Relaxed surfaces of PtO2 (Pnnm)

Miller indices refer to the conventional cell with roughly a = 4.5 Å, b = 4.5 Å, c = 3.1 Å. A slab's termination, or an adsorbate's site, needn't be the most stable one. Unless it was free, the lattice is the bulk crystal's, which may come from another functional.

A (110) slab (20 O and 10 Pt atoms), relaxed in r2SCAN:
30
Lattice="3.1468 0 0 0 6.3924 0 0 0 29.4338" pbc="T T F"
O 0 0.188 7.054
O 1.573 2.216 8.029
O 1.573 4.644 8.145
Pt 1.573 0.234 8.265
Pt 0 3.429 8.328
O 0 0.333 9.52
O 0 3.005 10.316
O 1.573 5.224 11.162
Pt 0 0.06 11.495
Pt 1.573 3.255 11.538
O 1.573 1.27 11.825
O 0 3.537 12.749
O 0 6.134 13.489
O 1.573 2.022 14.415
Pt 1.573 0.042 14.717
Pt 0 3.238 14.717
O 1.573 4.454 15.019
O 0 0.342 15.944
O 0 2.939 16.685
O 1.573 5.206 17.609
Pt 0 0.024 17.939
Pt 1.573 3.221 17.895
O 1.573 1.252 18.272
O 0 3.471 19.118
O 0 6.143 19.914
Pt 0 3.047 21.106
Pt 1.573 6.242 21.169
O 1.573 1.832 21.289
O 1.573 4.26 21.405
O 0 6.287 22.38

A (210) slab (48 O and 24 Pt atoms), relaxed in r2SCAN:
72
Lattice="6.2935 0 0 0 10.094 0 0 0 26.3644" pbc="T T F"
O 1.573 1.327 7.079
O 4.72 1.497 7.09
Pt 1.573 9.614 7.735
Pt 3.186 2.269 7.953
Pt 6.255 2.269 7.953
O 0.005 5.289 7.967
O 3.142 5.289 7.967
O 0.105 8.655 8.204
O 3.041 8.655 8.204
O 1.573 3.196 8.67
O 4.72 3.168 8.832
Pt 1.573 5.077 9.167
Pt 4.72 5.113 9.161
O 4.72 7.079 9.428
O 1.573 7.008 9.6
O 0.009 1.173 9.908
O 3.138 1.173 9.908
Pt 0 8.126 10.116
Pt 3.147 8.126 10.116
O 3.149 4.932 10.398
O 6.292 4.932 10.398
O 4.72 9.193 10.747
O 1.573 9.173 10.817
Pt 4.72 1.05 11.144
Pt 1.573 1.047 11.159
O 1.573 3.019 11.494
O 4.72 3.01 11.526
O 3.164 7.244 11.938
O 6.277 7.244 11.938
Pt 0.001 4.071 12.185
Pt 3.146 4.071 12.185
O 3.152 0.928 12.402
O 6.288 0.928 12.402
O 1.573 5.129 12.851
O 4.72 5.126 12.854
Pt 1.573 7.1 13.172
Pt 4.72 7.095 13.192
O 1.573 9.069 13.51
O 4.72 9.066 13.513
O 0.005 3.173 13.962
O 3.142 3.173 13.962
Pt 3.148 0.03 14.18
Pt 6.293 0.03 14.18
O 0.017 6.951 14.427
O 3.13 6.951 14.427
O 1.573 1.091 14.838
O 4.72 1.083 14.87
Pt 1.573 3.052 15.22
Pt 4.72 3.054 15.206
O 4.72 5.022 15.547
O 1.573 5.002 15.617
O 0.002 9.264 15.966
O 3.145 9.264 15.966
Pt 0 6.069 16.248
Pt 3.147 6.069 16.248
O 3.156 2.928 16.456
O 6.285 2.928 16.456
O 4.72 7.188 16.765
O 1.573 7.116 16.936
Pt 1.573 9.082 17.203
Pt 4.72 9.118 17.197
O 1.573 0.934 17.532
O 4.72 0.905 17.695
O 3.252 5.54 18.161
O 6.188 5.54 18.161
Pt 0.039 1.832 18.411
Pt 3.108 1.832 18.411
O 3.152 8.906 18.398
O 6.289 8.906 18.398
Pt 4.72 4.581 18.629
O 1.573 2.604 19.274
O 4.72 2.775 19.286

A (120) slab (48 O and 24 Pt atoms), relaxed in r2SCAN:
72
Lattice="6.2935 0 0 0 10.1204 0 0 0 26.3327" pbc="T T F"
O 1.573 9.083 7.268
O 4.72 8.998 7.358
Pt 1.573 0.833 7.644
O 0.012 4.521 8.04
O 3.134 4.521 8.04
Pt 3.188 7.977 7.969
Pt 6.252 7.977 7.969
O 4.72 6.73 8.079
O 0.125 1.81 8.166
O 3.022 1.81 8.166
O 1.573 6.826 8.235
Pt 1.573 5.08 9.126
Pt 4.72 5.054 9.116
O 4.72 3.308 10.04
O 0.009 8.675 9.956
O 3.138 8.675 9.956
O 4.72 0.798 10.149
Pt 0.001 2.072 10.124
Pt 3.146 2.072 10.124
O 1.573 3.328 10.078
O 3.155 5.729 10.196
O 6.285 5.729 10.196
O 1.573 0.842 10.329
Pt 1.573 9.14 11.139
Pt 4.72 9.154 11.112
O 1.573 7.357 12.01
O 4.72 7.367 12.012
O 3.167 2.396 12.11
O 6.274 2.396 12.11
Pt 0 6.117 12.148
Pt 3.147 6.117 12.148
O 3.154 9.762 12.221
O 6.287 9.762 12.221
O 1.573 4.867 12.272
O 4.72 4.867 12.277
Pt 1.573 3.064 13.157
Pt 4.72 3.072 13.176
O 1.573 1.269 14.056
O 4.72 1.268 14.061
O 0.007 6.494 14.111
O 3.14 6.494 14.111
Pt 0 0.019 14.184
Pt 3.147 0.019 14.184
O 0.02 3.74 14.222
O 3.127 3.74 14.222
O 1.573 8.889 14.32
O 4.72 8.9 14.323
Pt 1.573 7.102 15.221
Pt 4.72 7.116 15.194
O 4.72 5.294 16.004
O 0.009 0.407 16.136
O 3.138 0.407 16.136
Pt 3.148 4.063 16.209
Pt 6.293 4.063 16.209
O 1.573 5.337 16.184
O 1.573 2.828 16.293
O 4.72 2.807 16.255
O 3.155 7.581 16.376
O 6.285 7.581 16.376
Pt 1.573 1.082 17.216
Pt 4.72 1.056 17.207
O 4.72 9.43 18.097
O 3.272 4.326 18.167
O 6.168 4.326 18.167
O 3.159 1.614 18.292
O 6.281 1.614 18.292
O 1.573 9.526 18.253
Pt 0.041 8.28 18.364
Pt 3.106 8.28 18.364
Pt 4.72 5.303 18.689
O 1.573 7.258 18.975
O 4.72 7.173 19.065

A (100) slab (12 O and 6 Pt atoms), relaxed in r2SCAN:
18
Lattice="3.1468 0 0 0 4.5102 0 0 0 27.6996" pbc="T T F"
O 1.573 4.155 7.077
Pt 0 0.018 8.186
O 1.573 0.602 9.287
O 0 2.834 9.333
Pt 1.573 2.208 10.453
O 0 1.571 11.53
O 1.573 3.828 11.644
Pt 0 4.475 12.717
O 1.573 0.604 13.795
O 0 2.859 13.904
Pt 1.573 2.22 14.982
O 0 1.572 16.056
O 1.573 3.826 16.169
Pt 0 4.463 17.247
O 1.573 0.579 18.366
O 0 2.857 18.413
Pt 1.573 2.273 19.513
O 0 1.9 20.623
